Relaxed crystal structures

Sc6CN2 (C2/m), relaxed in r2SCAN:
{"group": "C2/m", "cell": {"a": 14.286, "b": 3.256, "c": 6.57, "beta": 104.06}, "sites": [["Sc", "4i", 0.1626, 0, 0.0983], ["Sc", "4i", 0.1722, 0, 0.5711], ["Sc", "4i", 0.4947, 0, 0.7598], ["C", "2a", 0, 0, 0], ["N", "4i", 0.3315, 0, 0.6635]]}

Y4CN (Imma), relaxed in r2SCAN:
{"group": "Imma", "cell": {"a": 7.167, "b": 7.223, "c": 10.144}, "sites": [["Y", "8h", 0, 0.0175, 0.2427], ["Y", "8i", 0.2364, 0.25, 0.0074], ["C", "4a", 0, 0, 0], ["N", "4c", 0.25, 0.25, 0.25]]}

Y4CN (R-3m), relaxed in r2SCAN:
{"group": "R-3m", "cell": {"a": 3.564, "c": 36.175}, "sites": [["Y", "6c", 0, 0, 0.3707], ["Y", "6c", 0, 0, 0.1304], ["C", "3a", 0, 0, 0], ["N", "3b", 0, 0, 0.5]]}
